Relaxed crystal structures

LaGdN2 (R-3m), relaxed in r2SCAN:
{"group": "R-3m", "cell": {"a": 3.629, "c": 17.87}, "sites": [["La", "3a", 0, 0, 0], ["Gd", "3b", 0, 0, 0.5], ["N", "6c", 0, 0, 0.2459]]}

Gd2Co17 (R-3m), relaxed in r2SCAN:
{"group": "R-3m", "cell": {"a": 8.285, "c": 12.128}, "sites": [["Gd", "6c", 0, 0, 0.3436], ["Co", "6c", 0, 0, 0.0942], ["Co", "9d", 0.5, 0, 0.5], ["Co", "18f", 0.2892, 0, 0], ["Co", "18h", 0.5018, 0.4982, 0.1568]]}

Gd2Rh3Ga (R-3m), relaxed in r2SCAN:
{"group": "R-3m", "cell": {"a": 5.611, "c": 11.829}, "sites": [["Gd", "6c", 0, 0, 0.3694], ["Ga", "3a", 0, 0, 0], ["Rh", "9d", 0.5, 0, 0.5]]}

Gd2Co5B2 (R-3m), relaxed in r2SCAN:
{"group": "R-3m", "cell": {"a": 5.085, "c": 30.133}, "sites": [["Gd", "6c", 0, 0, 0.0483], ["Gd", "6c", 0, 0, 0.15], ["Co", "3b", 0, 0, 0.5], ["B", "6c", 0, 0, 0.2846], ["B", "6c", 0, 0, 0.3809], ["Co", "9e", 0.5, 0, 0], ["Co", "18h", 0.4989, 0.5011, 0.0961]]}

Gd2Ir6Be11 (R-3m), relaxed in r2SCAN:
{"group": "R-3m", "cell": {"a": 8.494, "c": 11.056}, "sites": [["Gd", "6c", 0, 0, 0.3606], ["Be", "6c", 0, 0, 0.1054], ["Be", "9d", 0.5, 0, 0.5], ["Be", "18f", 0.2902, 0, 0], ["Ir", "18h", 0.5194, 0.4806, 0.148]]}

Gd2Ni17 (R-3m), relaxed in r2SCAN:
{"group": "R-3m", "cell": {"a": 8.238, "c": 11.951}, "sites": [["Gd", "6c", 0, 0, 0.3405], ["Ni", "6c", 0, 0, 0.0983], ["Ni", "9d", 0.5, 0, 0.5], ["Ni", "18f", 0.2906, 0, 0], ["Ni", "18h", 0.5007, 0.4993, 0.1549]]}

GdRh3 (R-3m), relaxed in r2SCAN:
{"group": "R-3m", "cell": {"a": 5.24, "c": 26.147}, "sites": [["Gd", "3a", 0, 0, 0], ["Gd", "6c", 0, 0, 0.1387], ["Rh", "3b", 0, 0, 0.5], ["Rh", "6c", 0, 0, 0.3327], ["Rh", "18h", 0.4999, 0.5001, 0.082]]}

Gd2Pt15Cd3 (R-3m), relaxed in r2SCAN:
{"group": "R-3m", "cell": {"a": 5.736, "c": 35.05}, "sites": [["Cd", "3a", 0, 0, 0], ["Cd", "6c", 0, 0, 0.2022], ["Gd", "6c", 0, 0, 0.4013], ["Pt", "9e", 0.5, 0, 0], ["Pt", "18h", 0.5031, 0.4969, 0.1985], ["Pt", "18h", 0.5011, 0.4989, 0.4]]}

Gd2Cr3Pt15 (R-3m), relaxed in r2SCAN:
{"group": "R-3m", "cell": {"a": 5.649, "c": 34.618}, "sites": [["Cr", "3a", 0, 0, 0], ["Gd", "6c", 0, 0, 0.1988], ["Cr", "6c", 0, 0, 0.3968], ["Pt", "9e", 0.5, 0, 0], ["Pt", "18h", 0.4964, 0.5036, 0.2036], ["Pt", "18h", 0.5019, 0.4981, 0.3972]]}

Gd2Pt15In3 (R-3m), relaxed in r2SCAN:
{"group": "R-3m", "cell": {"a": 5.742, "c": 35.114}, "sites": [["In", "3a", 0, 0, 0], ["Gd", "6c", 0, 0, 0.1997], ["In", "6c", 0, 0, 0.3988], ["Pt", "9e", 0.5, 0, 0], ["Pt", "18h", 0.4985, 0.5015, 0.2015], ["Pt", "18h", 0.5008, 0.4992, 0.3986]]}
